Relaxed structures from a DFT study of AlH3(N(CH3)3) adsorbed on Al-terminated θ-CuAl2(001) precovered with 8.2 Cl per nm²

They can include metastable forms and reference structures, such as a clean host or a free molecule. Learned potentials proposed many of the starting structures, and made any amorphous part.

A slab (Al65C3Cl12Cu24H12N), relaxed in rev-vdW-DF2 with the first 48 atoms held:
117
Lattice="12.0884 0 0 0 12.0884 0 0 0 27.5" pbc="T T F"
Al 3.979 0.957 6
Al 10.023 0.957 6
Al 0.957 2.065 6
Al 7.001 2.065 6
Al 5.088 3.979 6
Al 11.132 3.979 6
Al 2.065 5.088 6
Al 8.11 5.088 6
Al 3.979 7.001 6
Al 10.023 7.001 6
Al 0.957 8.11 6
Al 7.001 8.11 6
Al 5.088 10.023 6
Al 11.132 10.023 6
Al 2.065 11.132 6
Al 8.11 11.132 6
Cu 0 0 7.218
Cu 6.044 0 7.218
Cu 3.022 3.022 7.218
Cu 9.066 3.022 7.218
Cu 0 6.044 7.218
Cu 6.044 6.044 7.218
Cu 3.022 9.066 7.218
Cu 9.066 9.066 7.218
Al 2.065 0.957 8.435
Al 8.11 0.957 8.435
Al 5.088 2.065 8.435
Al 11.132 2.065 8.435
Al 0.957 3.979 8.435
Al 7.001 3.979 8.435
Al 3.979 5.088 8.435
Al 10.023 5.088 8.435
Al 2.065 7.001 8.435
Al 8.11 7.001 8.435
Al 5.088 8.11 8.435
Al 11.132 8.11 8.435
Al 0.957 10.023 8.435
Al 7.001 10.023 8.435
Al 3.979 11.132 8.435
Al 10.023 11.132 8.435
Cu 0 0 9.653
Cu 6.044 0 9.653
Cu 3.022 3.022 9.653
Cu 9.066 3.022 9.653
Cu 0 6.044 9.653
Cu 6.044 6.044 9.653
Cu 3.022 9.066 9.653
Cu 9.066 9.066 9.653
Al 5.133 3.923 10.679
Al 2.121 5.116 10.736
Al 9.988 0.973 10.799
Al 0.939 2.103 10.842
Al 8.118 5.06 10.841
Al 0.982 8.123 10.807
Al 6.978 8.104 10.846
Al 5.07 9.998 10.79
Al 11.161 10.025 10.826
Al 8.113 11.14 10.82
Al 3.99 0.935 10.9
Al 7.019 2.021 10.933
Al 4.006 7.02 10.929
Al 10.032 6.959 10.872
Al 2.048 11.137 10.893
Al 11.124 4.024 10.957
Cu 3.043 2.972 12.029
Cu 12.019 0.142 12.128
Cu 6.047 5.976 12.103
Cu 9.08 9.058 12.068
Cu 5.998 12.018 12.128
Cu 9.058 3.028 12.205
Cu 0.107 6.082 12.201
Cu 3.033 9.056 12.222
Al 8.148 6.923 13.097
Al 11.052 8.166 13.214
Al 7.104 9.924 13.225
Al 0.875 10.172 13.2
Al 9.978 11.123 13.16
Al 8.031 0.853 13.297
Al 1.534 4.427 13.308
Al 4.555 4.437 13.273
Al 10.1 5.103 13.37
Al 5.166 7.932 13.377
Al 1.879 1.252 13.502
Al 5.238 1.85 13.543
Al 7.206 4.12 13.489
Al 4.503 10.595 13.52
Al 10.651 1.729 13.566
Al 1.574 7.587 13.614
Cl 0.674 2.884 14.781
H 8.03 7.418 14.751
H 10.388 7.904 14.811
Cl 3.111 5.096 14.923
H 7.635 9.8 14.919
Cl 1.42 11.515 15.024
Cl 6.874 1.172 15.238
Cl 3.628 1.646 15.168
Al 8.967 8.758 15.232
Cl 10.672 5.172 15.484
Cl 5.159 7.408 15.488
Cl 10.304 10.596 15.473
Cl 7.242 4.477 15.629
Cl 10.105 1.678 15.678
Cl 4.587 10.664 15.671
Cl 1.453 7.811 15.77
H 7.172 7.112 17.023
H 8.776 6.325 17.077
N 8.82 8.444 17.227
H 10.794 7.663 17.378
H 6.987 9.514 17.369
C 8.161 7.131 17.493
H 8.456 10.506 17.631
H 10.647 9.4 17.784
C 7.988 9.532 17.822
C 10.168 8.42 17.871
H 8.059 6.997 18.582
H 10.049 8.162 18.935
H 7.902 9.371 18.908

A slab (Al65C3Cl12Cu24H12N), relaxed in rev-vdW-DF2 with the first 48 atoms held:
117
Lattice="12.0884 0 0 0 12.0884 0 0 0 27.5" pbc="T T F"
Al 3.979 0.957 6
Al 10.023 0.957 6
Al 0.957 2.065 6
Al 7.001 2.065 6
Al 5.088 3.979 6
Al 11.132 3.979 6
Al 2.065 5.088 6
Al 8.11 5.088 6
Al 3.979 7.001 6
Al 10.023 7.001 6
Al 0.957 8.11 6
Al 7.001 8.11 6
Al 5.088 10.023 6
Al 11.132 10.023 6
Al 2.065 11.132 6
Al 8.11 11.132 6
Cu 0 0 7.218
Cu 6.044 0 7.218
Cu 3.022 3.022 7.218
Cu 9.066 3.022 7.218
Cu 0 6.044 7.218
Cu 6.044 6.044 7.218
Cu 3.022 9.066 7.218
Cu 9.066 9.066 7.218
Al 2.065 0.957 8.435
Al 8.11 0.957 8.435
Al 5.088 2.065 8.435
Al 11.132 2.065 8.435
Al 0.957 3.979 8.435
Al 7.001 3.979 8.435
Al 3.979 5.088 8.435
Al 10.023 5.088 8.435
Al 2.065 7.001 8.435
Al 8.11 7.001 8.435
Al 5.088 8.11 8.435
Al 11.132 8.11 8.435
Al 0.957 10.023 8.435
Al 7.001 10.023 8.435
Al 3.979 11.132 8.435
Al 10.023 11.132 8.435
Cu 0 0 9.653
Cu 6.044 0 9.653
Cu 3.022 3.022 9.653
Cu 9.066 3.022 9.653
Cu 0 6.044 9.653
Cu 6.044 6.044 9.653
Cu 3.022 9.066 9.653
Cu 9.066 9.066 9.653
Al 3.905 0.918 10.745
Al 9.99 0.931 10.704
Al 0.891 2.09 10.773
Al 2.093 5.142 10.785
Al 8.147 5.069 10.809
Al 10.055 6.999 10.85
Al 6.994 8.127 10.826
Al 5.085 10.021 10.82
Al 11.198 9.968 10.799
Al 5.068 3.958 10.899
Al 11.109 4.005 10.91
Al 4.028 7.027 10.903
Al 1.03 8.096 10.868
Al 2.051 11.082 10.917
Al 8.101 11.147 10.863
Al 6.987 2.047 10.972
Cu 2.846 3.119 12.111
Cu 6.14 5.975 12.092
Cu 0.091 6.063 12.107
Cu 9.123 9.081 12.08
Cu 0.047 12.054 12.084
Cu 9.034 3.033 12.204
Cu 3.095 9.087 12.224
Cu 6.016 12.036 12.197
Al 4.748 1.85 13.118
Al 8.204 6.998 13.098
Al 10.066 11.09 13.147
Al 10.143 5.138 13.246
Al 11.159 8.113 13.245
Al 7.095 9.926 13.221
Al 10.698 1.611 13.259
Al 4.04 5.257 13.292
Al 5.22 7.968 13.297
Al 8.047 0.907 13.404
Al 1.587 1.397 13.389
Al 1.957 7.21 13.433
Al 0.984 10.047 13.369
Al 7.422 4.354 13.579
Al 4.474 10.613 13.648
Al 1.395 4.537 13.75
Cl 5.5 3.332 14.67
H 7.979 7.542 14.726
Cl 3.344 0.879 14.784
H 10.377 7.927 14.843
H 7.644 9.903 14.888
Cl 12.054 1.694 15.111
Cl 11.332 4.762 15.118
Cl 4.805 6.736 15.205
Al 8.964 8.866 15.191
Cl 1.42 10.642 15.409
Cl 7.657 0.999 15.546
Cl 1.417 7.388 15.546
Cl 10.289 10.697 15.479
Cl 2.387 4.083 15.67
Cl 8.076 4.714 15.666
Cl 4.862 10.318 15.781
H 7.347 6.896 16.797
H 6.548 8.489 17.003
H 9.76 6.705 17.101
N 8.666 8.53 17.174
C 7.356 7.836 17.359
H 10.737 8.152 17.502
H 7.896 10.479 17.546
C 9.771 7.651 17.659
C 8.628 9.785 17.98
H 9.616 10.257 17.989
H 7.21 7.623 18.43
H 9.632 7.444 18.732
H 8.334 9.536 19.012

A slab (Al65C3Cl12Cu24H12N), relaxed in rev-vdW-DF2 with the first 48 atoms held:
117
Lattice="12.0884 0 0 0 12.0884 0 0 0 27.5" pbc="T T F"
Al 3.979 0.957 6
Al 10.023 0.957 6
Al 0.957 2.065 6
Al 7.001 2.065 6
Al 5.088 3.979 6
Al 11.132 3.979 6
Al 2.065 5.088 6
Al 8.11 5.088 6
Al 3.979 7.001 6
Al 10.023 7.001 6
Al 0.957 8.11 6
Al 7.001 8.11 6
Al 5.088 10.023 6
Al 11.132 10.023 6
Al 2.065 11.132 6
Al 8.11 11.132 6
Cu 0 0 7.218
Cu 6.044 0 7.218
Cu 3.022 3.022 7.218
Cu 9.066 3.022 7.218
Cu 0 6.044 7.218
Cu 6.044 6.044 7.218
Cu 3.022 9.066 7.218
Cu 9.066 9.066 7.218
Al 2.065 0.957 8.435
Al 8.11 0.957 8.435
Al 5.088 2.065 8.435
Al 11.132 2.065 8.435
Al 0.957 3.979 8.435
Al 7.001 3.979 8.435
Al 3.979 5.088 8.435
Al 10.023 5.088 8.435
Al 2.065 7.001 8.435
Al 8.11 7.001 8.435
Al 5.088 8.11 8.435
Al 11.132 8.11 8.435
Al 0.957 10.023 8.435
Al 7.001 10.023 8.435
Al 3.979 11.132 8.435
Al 10.023 11.132 8.435
Cu 0 0 9.653
Cu 6.044 0 9.653
Cu 3.022 3.022 9.653
Cu 9.066 3.022 9.653
Cu 0 6.044 9.653
Cu 6.044 6.044 9.653
Cu 3.022 9.066 9.653
Cu 9.066 9.066 9.653
Al 3.922 0.909 10.738
Al 0.915 2.11 10.699
Al 5.142 3.902 10.766
Al 8.13 5.065 10.815
Al 10.016 6.992 10.83
Al 0.976 8.143 10.796
Al 6.954 8.126 10.832
Al 5.054 10.023 10.817
Al 11.153 10.039 10.843
Al 10.02 0.993 10.86
Al 11.117 4.021 10.929
Al 2.073 5.108 10.873
Al 4.003 7.006 10.919
Al 2.032 11.096 10.932
Al 8.109 11.181 10.864
Al 7.041 2.002 10.965
Cu 3.008 3.016 11.995
Cu 0.005 0.069 12.127
Cu 6.087 5.928 12.137
Cu 0.063 6.134 12.109
Cu 9.063 9.103 12.07
Cu 9.072 3.042 12.237
Cu 3.019 9.056 12.236
Cu 5.954 12.063 12.208
Al 8.165 7.011 13.098
Al 10.001 11.186 13.145
Al 11.027 8.188 13.234
Al 7.052 9.934 13.215
Al 1.5 1.611 13.332
Al 4.555 1.662 13.319
Al 4.208 4.763 13.266
Al 10.137 5.194 13.29
Al 5.132 7.93 13.327
Al 8.053 0.934 13.383
Al 0.911 10.199 13.386
Al 10.918 1.914 13.514
Al 0.87 4.205 13.457
Al 7.497 4.375 13.618
Al 1.539 7.535 13.562
Al 4.458 10.579 13.606
Cl 5.51 3.27 14.717
H 7.94 7.511 14.742
H 10.301 7.906 14.83
Cl 2.618 4.767 14.947
H 7.552 9.857 14.903
Cl 3.004 1.281 15.035
Cl 11.362 4.862 15.206
Al 8.888 8.844 15.223
Cl 4.868 7.026 15.314
Cl 10.208 10.651 15.443
Cl 1.305 10.832 15.407
Cl 7.526 0.931 15.494
Cl 10.99 1.645 15.664
Cl 8.052 4.691 15.731
Cl 1.353 7.564 15.716
Cl 4.722 10.595 15.753
H 7.31 6.916 16.893
H 9.725 6.688 17.129
H 6.54 8.516 17.126
N 8.664 8.531 17.215
C 7.354 7.856 17.455
H 10.742 8.125 17.463
H 7.936 10.496 17.598
C 9.775 7.643 17.669
C 8.674 9.794 18.011
H 9.668 10.252 17.98
H 7.247 7.647 18.531
H 9.677 7.457 18.75
H 8.412 9.557 19.054

A slab (Al65C3Cl12Cu24H12N), relaxed in rev-vdW-DF2 with the first 48 atoms held:
117
Lattice="12.0884 0 0 0 12.0884 0 0 0 27.5" pbc="T T F"
Al 3.979 0.957 6
Al 10.023 0.957 6
Al 0.957 2.065 6
Al 7.001 2.065 6
Al 5.088 3.979 6
Al 11.132 3.979 6
Al 2.065 5.088 6
Al 8.11 5.088 6
Al 3.979 7.001 6
Al 10.023 7.001 6
Al 0.957 8.11 6
Al 7.001 8.11 6
Al 5.088 10.023 6
Al 11.132 10.023 6
Al 2.065 11.132 6
Al 8.11 11.132 6
Cu 0 0 7.218
Cu 6.044 0 7.218
Cu 3.022 3.022 7.218
Cu 9.066 3.022 7.218
Cu 0 6.044 7.218
Cu 6.044 6.044 7.218
Cu 3.022 9.066 7.218
Cu 9.066 9.066 7.218
Al 2.065 0.957 8.435
Al 8.11 0.957 8.435
Al 5.088 2.065 8.435
Al 11.132 2.065 8.435
Al 0.957 3.979 8.435
Al 7.001 3.979 8.435
Al 3.979 5.088 8.435
Al 10.023 5.088 8.435
Al 2.065 7.001 8.435
Al 8.11 7.001 8.435
Al 5.088 8.11 8.435
Al 11.132 8.11 8.435
Al 0.957 10.023 8.435
Al 7.001 10.023 8.435
Al 3.979 11.132 8.435
Al 10.023 11.132 8.435
Cu 0 0 9.653
Cu 6.044 0 9.653
Cu 3.022 3.022 9.653
Cu 9.066 3.022 9.653
Cu 0 6.044 9.653
Cu 6.044 6.044 9.653
Cu 3.022 9.066 9.653
Cu 9.066 9.066 9.653
Al 3.905 0.917 10.744
Al 9.99 0.93 10.704
Al 0.891 2.089 10.773
Al 2.094 5.141 10.784
Al 8.147 5.069 10.808
Al 6.994 8.126 10.826
Al 5.085 10.02 10.819
Al 11.198 9.967 10.799
Al 5.067 3.958 10.899
Al 11.109 4.004 10.909
Al 4.028 7.026 10.904
Al 10.056 6.999 10.85
Al 1.03 8.096 10.868
Al 2.051 11.081 10.917
Al 8.101 11.145 10.864
Al 6.987 2.046 10.972
Cu 2.846 3.117 12.11
Cu 6.14 5.973 12.092
Cu 0.092 6.061 12.107
Cu 9.123 9.079 12.081
Cu 0.046 12.052 12.084
Cu 9.034 3.03 12.203
Cu 3.095 9.087 12.224
Cu 6.016 12.034 12.197
Al 4.745 1.845 13.12
Al 8.205 6.995 13.096
Al 10.144 5.135 13.245
Al 11.163 8.113 13.24
Al 7.099 9.924 13.228
Al 10.067 11.087 13.151
Al 10.697 1.608 13.26
Al 4.043 5.256 13.294
Al 5.222 7.967 13.297
Al 8.047 0.904 13.405
Al 1.585 1.397 13.389
Al 1.959 7.208 13.432
Al 0.985 10.047 13.37
Al 7.421 4.351 13.576
Al 4.475 10.612 13.647
Al 1.398 4.536 13.748
Cl 5.496 3.33 14.669
H 7.986 7.532 14.726
Cl 3.341 0.878 14.785
H 10.386 7.922 14.837
H 7.645 9.885 14.899
Cl 12.052 1.692 15.112
Cl 11.329 4.759 15.117
Cl 4.804 6.736 15.205
Al 8.971 8.853 15.195
Cl 1.415 10.641 15.411
Cl 7.655 0.995 15.547
Cl 1.418 7.386 15.545
Cl 10.283 10.692 15.486
Cl 2.384 4.081 15.67
Cl 8.068 4.709 15.666
Cl 4.859 10.319 15.779
H 7.301 6.913 16.782
H 9.7 6.611 17.03
H 6.573 8.533 17.025
N 8.694 8.48 17.175
C 7.356 7.841 17.361
H 10.75 7.997 17.461
C 9.764 7.537 17.616
H 8.014 10.446 17.628
C 8.729 9.709 18.02
H 9.736 10.139 18.015
H 7.212 7.614 18.43
H 9.629 7.303 18.684
H 8.452 9.439 19.051

A slab (Al65C3Cl12Cu24H12N), relaxed in rev-vdW-DF2 with the first 48 atoms held:
117
Lattice="12.0884 0 0 0 12.0884 0 0 0 27.5" pbc="T T F"
Al 3.979 0.957 6
Al 10.023 0.957 6
Al 0.957 2.065 6
Al 7.001 2.065 6
Al 5.088 3.979 6
Al 11.132 3.979 6
Al 2.065 5.088 6
Al 8.11 5.088 6
Al 3.979 7.001 6
Al 10.023 7.001 6
Al 0.957 8.11 6
Al 7.001 8.11 6
Al 5.088 10.023 6
Al 11.132 10.023 6
Al 2.065 11.132 6
Al 8.11 11.132 6
Cu 0 0 7.218
Cu 6.044 0 7.218
Cu 3.022 3.022 7.218
Cu 9.066 3.022 7.218
Cu 0 6.044 7.218
Cu 6.044 6.044 7.218
Cu 3.022 9.066 7.218
Cu 9.066 9.066 7.218
Al 2.065 0.957 8.435
Al 8.11 0.957 8.435
Al 5.088 2.065 8.435
Al 11.132 2.065 8.435
Al 0.957 3.979 8.435
Al 7.001 3.979 8.435
Al 3.979 5.088 8.435
Al 10.023 5.088 8.435
Al 2.065 7.001 8.435
Al 8.11 7.001 8.435
Al 5.088 8.11 8.435
Al 11.132 8.11 8.435
Al 0.957 10.023 8.435
Al 7.001 10.023 8.435
Al 3.979 11.132 8.435
Al 10.023 11.132 8.435
Cu 0 0 9.653
Cu 6.044 0 9.653
Cu 3.022 3.022 9.653
Cu 9.066 3.022 9.653
Cu 0 6.044 9.653
Cu 6.044 6.044 9.653
Cu 3.022 9.066 9.653
Cu 9.066 9.066 9.653
Al 9.925 0.865 10.72
Al 11.24 3.878 10.725
Al 9.929 6.909 10.73
Al 11.217 9.936 10.726
Al 6.954 2.14 10.791
Al 2.108 5.133 10.802
Al 6.962 8.16 10.802
Al 2.106 11.209 10.8
Al 4.005 1.023 10.907
Al 1.04 1.994 10.938
Al 5.054 4.041 10.912
Al 8.043 5.037 10.911
Al 4.007 7.048 10.885
Al 1.01 8.072 10.879
Al 5.067 10.079 10.883
Al 8.048 11.082 10.886
Cu 6.119 0.139 12.128
Cu 8.997 2.999 12.1
Cu 0.102 6.017 12.141
Cu 8.978 9.024 12.144
Cu 2.961 9.203 12.12
Cu 0.041 12.055 12.092
Cu 2.94 3.132 12.178
Cu 6.119 6.163 12.151
Al 11.08 2.045 12.877
Al 10.082 5.075 12.875
Al 11.103 8.107 12.884
Al 10.048 11.113 12.883
Al 5.003 2.127 13.247
Al 2.283 7.074 13.226
Al 4.089 11.199 13.232
Al 4.104 5.122 13.289
Al 4.97 8.159 13.254
Al 6.786 10.106 13.266
Al 6.832 4.073 13.397
Al 2.27 1.048 13.49
Al 7.795 1.396 13.532
Al 1.27 10.457 13.492
Al 1.335 4.455 13.634
Al 7.727 7.465 13.617
Cl 11.848 2.787 14.82
Cl 9.241 5.757 14.816
Cl 12.044 8.871 14.799
Cl 9.152 11.815 14.818
Cl 3.833 1.872 15.242
Cl 5.356 4.915 15.229
Cl 3.691 7.899 15.173
Cl 5.364 10.915 15.179
Cl 1.376 11.76 15.382
Cl 7.637 2.493 15.481
Cl 1.634 5.197 15.682
Cl 7.444 8.244 15.653
H 3.03 9.934 17.172
H 2.073 7.744 17.64
H 0.263 9.711 17.583
H 4.476 9.487 18.133
C 3.471 9.942 18.176
H 3.548 10.981 18.522
H 3.488 7.296 18.646
C 2.493 7.773 18.652
N 2.595 9.183 19.101
Al 0.714 10.023 19.101
H 1.826 7.226 19.331
H 1.072 11.556 19.434
H 0.001 9.149 20.247
H 4.168 8.792 20.486
C 3.156 9.231 20.471
H 3.207 10.276 20.803
H 2.501 8.671 21.149

A slab (Al65C3Cl12Cu24H12N), relaxed in rev-vdW-DF2 with the first 48 atoms held:
117
Lattice="12.0884 0 0 0 12.0884 0 0 0 27.5" pbc="T T F"
Al 3.979 0.957 6
Al 10.023 0.957 6
Al 0.957 2.065 6
Al 7.001 2.065 6
Al 5.088 3.979 6
Al 11.132 3.979 6
Al 2.065 5.088 6
Al 8.11 5.088 6
Al 3.979 7.001 6
Al 10.023 7.001 6
Al 0.957 8.11 6
Al 7.001 8.11 6
Al 5.088 10.023 6
Al 11.132 10.023 6
Al 2.065 11.132 6
Al 8.11 11.132 6
Cu 0 0 7.218
Cu 6.044 0 7.218
Cu 3.022 3.022 7.218
Cu 9.066 3.022 7.218
Cu 0 6.044 7.218
Cu 6.044 6.044 7.218
Cu 3.022 9.066 7.218
Cu 9.066 9.066 7.218
Al 2.065 0.957 8.435
Al 8.11 0.957 8.435
Al 5.088 2.065 8.435
Al 11.132 2.065 8.435
Al 0.957 3.979 8.435
Al 7.001 3.979 8.435
Al 3.979 5.088 8.435
Al 10.023 5.088 8.435
Al 2.065 7.001 8.435
Al 8.11 7.001 8.435
Al 5.088 8.11 8.435
Al 11.132 8.11 8.435
Al 0.957 10.023 8.435
Al 7.001 10.023 8.435
Al 3.979 11.132 8.435
Al 10.023 11.132 8.435
Cu 0 0 9.653
Cu 6.044 0 9.653
Cu 3.022 3.022 9.653
Cu 9.066 3.022 9.653
Cu 0 6.044 9.653
Cu 6.044 6.044 9.653
Cu 3.022 9.066 9.653
Cu 9.066 9.066 9.653
Al 3.874 0.858 10.731
Al 5.173 3.901 10.723
Al 3.887 6.909 10.731
Al 5.198 9.922 10.714
Al 0.915 2.101 10.808
Al 8.148 5.154 10.794
Al 0.918 8.189 10.792
Al 8.149 11.185 10.788
Al 10.042 1.009 10.895
Al 7.057 2.03 10.88
Al 11.117 4.028 10.872
Al 2.006 5.042 10.89
Al 10.041 7.066 10.9
Al 7.081 8.036 10.922
Al 11.092 10.084 10.922
Al 1.98 11.068 10.941
Cu 9.02 3.153 12.111
Cu 6.091 5.996 12.111
Cu 0.061 6.187 12.119
Cu 2.985 9.049 12.083
Cu 6.125 12.072 12.104
Cu 0.047 0.1 12.172
Cu 2.902 2.983 12.191
Cu 8.97 9.188 12.169
Al 5.041 2.078 12.873
Al 3.992 5.071 12.913
Al 5.056 8.091 12.875
Al 4.048 11.11 12.879
Al 0.711 4.04 13.218
Al 10.142 5.152 13.239
Al 11.034 8.179 13.237
Al 8.247 1.105 13.317
Al 10.97 2.09 13.315
Al 10.06 11.208 13.253
Al 8.304 7.097 13.449
Al 7.389 4.446 13.515
Al 1.723 7.507 13.503
Al 0.718 10.153 13.51
Al 1.628 1.399 13.645
Al 7.341 10.536 13.607
Cl 6.197 2.657 14.742
Cl 3.025 5.927 14.794
Cl 5.858 8.753 14.831
Cl 3.362 11.933 14.825
Cl 9.636 1.889 15.219
Cl 11.457 4.838 15.165
Cl 9.822 7.873 15.221
Cl 11.201 10.922 15.242
Cl 1.682 8.838 15.406
Cl 7.43 5.565 15.467
Cl 1.034 1.844 15.7
Cl 7.513 11.331 15.664
H 3.787 3.284 16.28
H 5.415 1.183 17.154
H 3.08 0.862 17.587
Al 3.908 3.793 17.806
H 5.222 4.662 18.141
C 5.599 1.449 18.203
H 6.412 2.186 18.25
H 2.532 4.2 18.533
C 3.247 1.076 18.649
H 5.891 0.541 18.757
N 4.368 2.039 18.783
H 2.335 1.523 19.066
H 3.481 0.139 19.183
C 4.59 2.351 20.214
H 5.415 3.069 20.302
H 3.679 2.8 20.629
H 4.837 1.433 20.774

A slab (Al65C3Cl12Cu24H12N), relaxed in rev-vdW-DF2 with the first 48 atoms held:
117
Lattice="12.0884 0 0 0 12.0884 0 0 0 27.5" pbc="T T F"
Al 3.979 0.957 6
Al 10.023 0.957 6
Al 0.957 2.065 6
Al 7.001 2.065 6
Al 5.088 3.979 6
Al 11.132 3.979 6
Al 2.065 5.088 6
Al 8.11 5.088 6
Al 3.979 7.001 6
Al 10.023 7.001 6
Al 0.957 8.11 6
Al 7.001 8.11 6
Al 5.088 10.023 6
Al 11.132 10.023 6
Al 2.065 11.132 6
Al 8.11 11.132 6
Cu 0 0 7.218
Cu 6.044 0 7.218
Cu 3.022 3.022 7.218
Cu 9.066 3.022 7.218
Cu 0 6.044 7.218
Cu 6.044 6.044 7.218
Cu 3.022 9.066 7.218
Cu 9.066 9.066 7.218
Al 2.065 0.957 8.435
Al 8.11 0.957 8.435
Al 5.088 2.065 8.435
Al 11.132 2.065 8.435
Al 0.957 3.979 8.435
Al 7.001 3.979 8.435
Al 3.979 5.088 8.435
Al 10.023 5.088 8.435
Al 2.065 7.001 8.435
Al 8.11 7.001 8.435
Al 5.088 8.11 8.435
Al 11.132 8.11 8.435
Al 0.957 10.023 8.435
Al 7.001 10.023 8.435
Al 3.979 11.132 8.435
Al 10.023 11.132 8.435
Cu 0 0 9.653
Cu 6.044 0 9.653
Cu 3.022 3.022 9.653
Cu 9.066 3.022 9.653
Cu 0 6.044 9.653
Cu 6.044 6.044 9.653
Cu 3.022 9.066 9.653
Cu 9.066 9.066 9.653
Al 9.922 0.863 10.715
Al 11.237 3.882 10.727
Al 9.932 6.911 10.728
Al 11.217 9.932 10.727
Al 6.953 2.138 10.786
Al 2.108 5.133 10.802
Al 6.962 8.161 10.8
Al 2.11 11.212 10.798
Al 4.01 1.025 10.907
Al 1.036 2 10.934
Al 5.055 4.043 10.91
Al 8.045 5.042 10.906
Al 4.007 7.05 10.889
Al 1.012 8.07 10.887
Al 5.071 10.079 10.884
Al 8.046 11.079 10.891
Cu 6.127 0.139 12.131
Cu 8.99 3.002 12.098
Cu 6.119 6.167 12.148
Cu 8.981 9.025 12.14
Cu 2.967 9.204 12.118
Cu 0.04 12.057 12.085
Cu 2.944 3.133 12.177
Cu 0.109 6.019 12.155
Al 11.072 2.043 12.871
Al 10.083 5.077 12.878
Al 11.094 8.101 12.898
Al 10.051 11.114 12.881
Al 5.014 2.132 13.244
Al 2.294 7.087 13.242
Al 4.096 11.198 13.231
Al 4.112 5.124 13.29
Al 4.965 8.158 13.271
Al 6.785 10.112 13.29
Al 6.841 4.083 13.39
Al 2.274 1.045 13.462
Al 7.796 1.407 13.545
Al 1.261 10.441 13.468
Al 1.367 4.467 13.637
Al 7.724 7.471 13.605
Cl 11.783 2.782 14.823
Cl 9.215 5.726 14.819
Cl 12.035 8.872 14.818
Cl 9.161 11.794 14.82
Cl 3.849 1.859 15.232
Cl 5.387 4.913 15.225
Cl 3.645 7.897 15.18
Cl 5.362 10.893 15.174
Cl 1.392 11.754 15.338
Cl 7.63 2.445 15.516
Cl 7.485 8.274 15.636
Cl 1.68 5.088 15.719
H 0.197 1.572 17.475
H 1.952 1.871 17.651
C 0.97 2.004 18.124
H 0.047 10.999 18.178
H 0.775 3.081 18.261
H 2.745 11.433 18.419
Al 1.299 11.372 19.127
H 10.944 1.057 19.41
N 0.953 1.298 19.426
H 2.989 1.7 19.823
C 11.718 1.472 20.068
H 11.514 2.541 20.246
C 2.014 1.846 20.304
H 1.848 2.923 20.48
H 1.238 10.845 20.645
H 11.704 0.93 21.022
H 2.003 1.31 21.261

A slab (Al64Cl12Cu24), relaxed in rev-vdW-DF2 with the first 48 atoms held:
100
Lattice="12.0884 0 0 0 12.0884 0 0 0 27.5" pbc="T T F"
Al 3.979 0.957 6
Al 10.023 0.957 6
Al 0.957 2.065 6
Al 7.001 2.065 6
Al 5.088 3.979 6
Al 11.132 3.979 6
Al 2.065 5.088 6
Al 8.11 5.088 6
Al 3.979 7.001 6
Al 10.023 7.001 6
Al 0.957 8.11 6
Al 7.001 8.11 6
Al 5.088 10.023 6
Al 11.132 10.023 6
Al 2.065 11.132 6
Al 8.11 11.132 6
Cu 0 0 7.218
Cu 6.044 0 7.218
Cu 3.022 3.022 7.218
Cu 9.066 3.022 7.218
Cu 0 6.044 7.218
Cu 6.044 6.044 7.218
Cu 3.022 9.066 7.218
Cu 9.066 9.066 7.218
Al 2.065 0.957 8.435
Al 8.11 0.957 8.435
Al 5.088 2.065 8.435
Al 11.132 2.065 8.435
Al 0.957 3.979 8.435
Al 7.001 3.979 8.435
Al 3.979 5.088 8.435
Al 10.023 5.088 8.435
Al 2.065 7.001 8.435
Al 8.11 7.001 8.435
Al 5.088 8.11 8.435
Al 11.132 8.11 8.435
Al 0.957 10.023 8.435
Al 7.001 10.023 8.435
Al 3.979 11.132 8.435
Al 10.023 11.132 8.435
Cu 0 0 9.653
Cu 6.044 0 9.653
Cu 3.022 3.022 9.653
Cu 9.066 3.022 9.653
Cu 0 6.044 9.653
Cu 6.044 6.044 9.653
Cu 3.022 9.066 9.653
Cu 9.066 9.066 9.653
Al 5.119 3.923 10.686
Al 2.109 5.101 10.748
Al 10.011 0.985 10.827
Al 10.041 6.953 10.842
Al 0.981 8.121 10.804
Al 6.961 8.092 10.788
Al 5.072 10.012 10.796
Al 8.134 11.17 10.764
Al 3.977 0.954 10.886
Al 0.936 2.089 10.854
Al 8.116 5.037 10.876
Al 3.995 6.998 10.941
Al 11.149 10.036 10.89
Al 2.055 11.144 10.87
Al 7.026 2.032 10.95
Al 11.132 4.021 10.984
Cu 3.009 2.977 12.045
Cu 9.074 9.032 12.017
Cu 12.001 0.094 12.139
Cu 6.043 5.956 12.099
Cu 5.963 12.056 12.109
Cu 0.098 6.095 12.206
Cu 3.058 9.046 12.207
Cu 9.082 2.995 12.266
Al 8.19 6.924 13.024
Al 7.036 9.893 12.994
Al 0.98 10.2 13.206
Al 8.008 0.774 13.316
Al 4.554 4.424 13.291
Al 11.034 8.278 13.287
Al 9.898 10.976 13.335
Al 1.52 4.447 13.351
Al 10.12 5.134 13.437
Al 5.193 7.902 13.409
Al 1.825 1.257 13.54
Al 7.208 4.116 13.533
Al 4.497 10.598 13.526
Al 10.65 1.602 13.608
Al 5.234 1.842 13.582
Al 1.548 7.604 13.595
Cl 0.595 2.898 14.801
Cl 3.129 5.09 14.948
Cl 1.372 11.497 15.06
Cl 6.88 1.212 15.249
Cl 3.589 1.616 15.171
Cl 10.332 9.618 15.203
Cl 10.776 5.376 15.489
Cl 5.412 7.349 15.472
Cl 7.442 4.523 15.631
Cl 10.262 1.16 15.706
Cl 1.572 7.853 15.729
Cl 4.58 10.621 15.656
